Relaxed structures from a DFT study of CH3 adsorbed on Al/Ir-terminated IrAl(110)

They can include metastable forms and reference structures, such as a clean host or a free molecule. Learned potentials proposed many of the starting structures, and made any amorphous part.

A slab (Al32CH3Ir32), relaxed in rev-vdW-DF2 with the first 32 atoms held:
68
Lattice="10.4141 0 0 -3.4714 9.8185 0 0 0 22.5" pbc="T T F"
Ir 0.868 1.227 6
Al 3.471 1.227 6
Ir 6.075 1.227 6
Al 8.678 1.227 6
Al 0 3.682 6
Ir 2.603 3.682 6
Al 5.207 3.682 6
Ir 7.81 3.682 6
Ir -0.868 6.136 6
Al 1.736 6.136 6
Ir 4.339 6.136 6
Al 6.943 6.136 6
Al -1.736 8.591 6
Ir 0.868 8.591 6
Al 3.471 8.591 6
Ir 6.075 8.591 6
Al 0 0 8.126
Ir 2.603 0 8.126
Al 5.207 0 8.126
Ir 7.81 0 8.126
Ir -0.868 2.455 8.126
Al 1.736 2.455 8.126
Ir 4.339 2.455 8.126
Al 6.943 2.455 8.126
Al -1.736 4.909 8.126
Ir 0.868 4.909 8.126
Al 3.471 4.909 8.126
Ir 6.075 4.909 8.126
Ir -2.603 7.364 8.126
Al 0 7.364 8.126
Ir 2.603 7.364 8.126
Al 5.207 7.364 8.126
Ir 0.871 1.225 10.194
Ir 6.076 1.228 10.199
Ir 2.601 3.682 10.199
Ir 7.807 3.684 10.194
Ir -0.869 6.135 10.2
Ir 4.309 6.158 10.204
Ir 0.901 8.568 10.205
Ir 6.074 8.593 10.199
Al 3.474 1.221 10.272
Al 8.684 1.236 10.269
Al -0.006 3.674 10.269
Al 5.205 3.688 10.272
Al 1.729 6.128 10.309
Al 6.936 6.137 10.272
Al -1.729 8.59 10.272
Al 3.477 8.6 10.309
Ir 7.837 0.043 12.281
Ir 4.338 2.456 12.278
Ir 9.544 2.456 12.282
Ir 0.835 4.869 12.281
Ir 6.061 4.919 12.269
Ir 7.809 7.364 12.278
Ir -0.863 9.815 12.269
Ir 2.597 7.368 12.417
Al 0.019 0.012 12.534
Al 5.208 0.01 12.48
Al 1.73 2.433 12.533
Al 6.944 2.481 12.534
Al 3.464 4.902 12.477
Al 8.654 4.899 12.534
Al -0.009 7.36 12.482
Al 5.211 7.374 12.476
C 2.697 7.293 14.591
H 1.83 6.748 14.984
H 3.604 6.787 14.951
H 2.702 8.311 14.999

A slab (Al32CH3Ir32), relaxed in rev-vdW-DF2 with the first 32 atoms held:
68
Lattice="10.4141 0 0 -3.4714 9.8185 0 0 0 22.5" pbc="T T F"
Ir 0.868 1.227 6
Al 3.471 1.227 6
Ir 6.075 1.227 6
Al 8.678 1.227 6
Al 0 3.682 6
Ir 2.603 3.682 6
Al 5.207 3.682 6
Ir 7.81 3.682 6
Ir -0.868 6.136 6
Al 1.736 6.136 6
Ir 4.339 6.136 6
Al 6.943 6.136 6
Al -1.736 8.591 6
Ir 0.868 8.591 6
Al 3.471 8.591 6
Ir 6.075 8.591 6
Al 0 0 8.126
Ir 2.603 0 8.126
Al 5.207 0 8.126
Ir 7.81 0 8.126
Ir -0.868 2.455 8.126
Al 1.736 2.455 8.126
Ir 4.339 2.455 8.126
Al 6.943 2.455 8.126
Al -1.736 4.909 8.126
Ir 0.868 4.909 8.126
Al 3.471 4.909 8.126
Ir 6.075 4.909 8.126
Ir -2.603 7.364 8.126
Al 0 7.364 8.126
Ir 2.603 7.364 8.126
Al 5.207 7.364 8.126
Ir 0.898 1.206 10.204
Ir 6.075 1.229 10.2
Ir 2.606 3.682 10.199
Ir 7.814 3.679 10.194
Ir -0.869 6.135 10.199
Ir 4.336 6.139 10.194
Ir 0.834 8.615 10.205
Ir 6.075 8.589 10.199
Al 3.478 1.235 10.309
Al 8.685 1.227 10.272
Al 0.002 3.676 10.272
Al 5.213 3.69 10.269
Al 1.733 6.143 10.272
Al 6.937 6.128 10.269
Al -1.741 8.582 10.309
Al 3.464 8.592 10.272
Ir 7.812 -0.001 12.278
Ir -0.854 2.445 12.269
Ir 4.371 2.495 12.281
Ir 0.869 4.907 12.278
Ir 6.077 4.908 12.282
Ir 7.783 7.32 12.281
Ir 2.598 7.368 12.269
Ir -0.862 9.814 12.417
Al 5.216 0.004 12.481
Al 1.743 2.462 12.476
Al 6.967 2.465 12.534
Al 3.477 4.931 12.533
Al 8.677 4.883 12.534
Al -0.001 7.354 12.481
Al 5.188 7.351 12.533
Al 6.938 9.809 12.476
C 2.504 0.07 14.591
H 1.645 0.655 14.949
H 3.414 0.533 14.991
H -1.065 8.873 14.994

A slab (Al32CH3Ir32), relaxed in rev-vdW-DF2 with the first 32 atoms held:
68
Lattice="10.4141 0 0 -3.4714 9.8185 0 0 0 22.5" pbc="T T F"
Ir 0.868 1.227 6
Al 3.471 1.227 6
Ir 6.075 1.227 6
Al 8.678 1.227 6
Al 0 3.682 6
Ir 2.603 3.682 6
Al 5.207 3.682 6
Ir 7.81 3.682 6
Ir -0.868 6.136 6
Al 1.736 6.136 6
Ir 4.339 6.136 6
Al 6.943 6.136 6
Al -1.736 8.591 6
Ir 0.868 8.591 6
Al 3.471 8.591 6
Ir 6.075 8.591 6
Al 0 0 8.126
Ir 2.603 0 8.126
Al 5.207 0 8.126
Ir 7.81 0 8.126
Ir -0.868 2.455 8.126
Al 1.736 2.455 8.126
Ir 4.339 2.455 8.126
Al 6.943 2.455 8.126
Al -1.736 4.909 8.126
Ir 0.868 4.909 8.126
Al 3.471 4.909 8.126
Ir 6.075 4.909 8.126
Ir -2.603 7.364 8.126
Al 0 7.364 8.126
Ir 2.603 7.364 8.126
Al 5.207 7.364 8.126
Ir 0.871 1.225 10.194
Ir 6.076 1.228 10.2
Ir 2.601 3.681 10.199
Ir 7.807 3.684 10.194
Ir -0.869 6.135 10.199
Ir 4.308 6.158 10.204
Ir 0.901 8.568 10.205
Ir 6.074 8.593 10.199
Al 3.474 1.221 10.272
Al 8.684 1.236 10.269
Al -0.006 3.674 10.269
Al 5.205 3.688 10.272
Al 1.729 6.128 10.309
Al 6.936 6.137 10.272
Al -1.729 8.59 10.272
Al 3.477 8.6 10.309
Ir 7.838 0.043 12.281
Ir -0.869 2.456 12.282
Ir 4.338 2.456 12.278
Ir 0.836 4.869 12.281
Ir 6.061 4.919 12.269
Ir 7.809 7.364 12.278
Ir -0.862 9.814 12.269
Ir 2.598 7.368 12.417
Al 0.019 0.012 12.533
Al 5.208 0.009 12.482
Al 1.73 2.433 12.533
Al 6.944 2.481 12.534
Al 3.463 4.901 12.476
Al 8.654 4.899 12.534
Al -0.009 7.359 12.48
Al 5.212 7.373 12.477
C 2.698 7.3 14.591
H 3.481 6.619 14.952
H 1.741 6.95 14.999
H 2.915 8.3 14.985

A slab (Al32CH3Ir32), relaxed in rev-vdW-DF2 with the first 32 atoms held:
68
Lattice="10.4141 0 0 -3.4714 9.8185 0 0 0 22.5" pbc="T T F"
Ir 0.868 1.227 6
Al 3.471 1.227 6
Ir 6.075 1.227 6
Al 8.678 1.227 6
Al 0 3.682 6
Ir 2.603 3.682 6
Al 5.207 3.682 6
Ir 7.81 3.682 6
Ir -0.868 6.136 6
Al 1.736 6.136 6
Ir 4.339 6.136 6
Al 6.943 6.136 6
Al -1.736 8.591 6
Ir 0.868 8.591 6
Al 3.471 8.591 6
Ir 6.075 8.591 6
Al 0 0 8.126
Ir 2.603 0 8.126
Al 5.207 0 8.126
Ir 7.81 0 8.126
Ir -0.868 2.455 8.126
Al 1.736 2.455 8.126
Ir 4.339 2.455 8.126
Al 6.943 2.455 8.126
Al -1.736 4.909 8.126
Ir 0.868 4.909 8.126
Al 3.471 4.909 8.126
Ir 6.075 4.909 8.126
Ir -2.603 7.364 8.126
Al 0 7.364 8.126
Ir 2.603 7.364 8.126
Al 5.207 7.364 8.126
Ir 0.868 1.229 10.2
Ir 6.106 1.206 10.204
Ir 2.607 3.679 10.194
Ir 7.813 3.682 10.199
Ir -0.871 6.139 10.194
Ir 4.338 6.135 10.199
Ir 0.868 8.589 10.199
Ir 6.042 8.615 10.205
Al 3.478 1.227 10.272
Al 8.685 1.236 10.309
Al 0.006 3.69 10.269
Al 5.21 3.676 10.272
Al 1.73 6.128 10.269
Al 6.94 6.143 10.272
Al -1.743 8.592 10.272
Al 3.466 8.582 10.309
Ir 2.605 -0.001 12.278
Ir 4.353 2.445 12.269
Ir -0.836 2.495 12.281
Ir 0.87 4.908 12.282
Ir 6.076 4.908 12.278
Ir 2.576 7.32 12.281
Ir 7.805 7.368 12.269
Ir 4.345 9.815 12.417
Al 0.009 0.004 12.482
Al 1.76 2.465 12.534
Al 6.95 2.462 12.477
Al -1.73 4.931 12.533
Al 3.47 4.883 12.534
Al -0.019 7.351 12.533
Al 5.206 7.354 12.48
Al 1.731 9.809 12.476
C 7.715 0.069 14.591
H 6.84 0.628 14.951
H 8.612 0.56 14.989
H 4.178 8.87 14.996
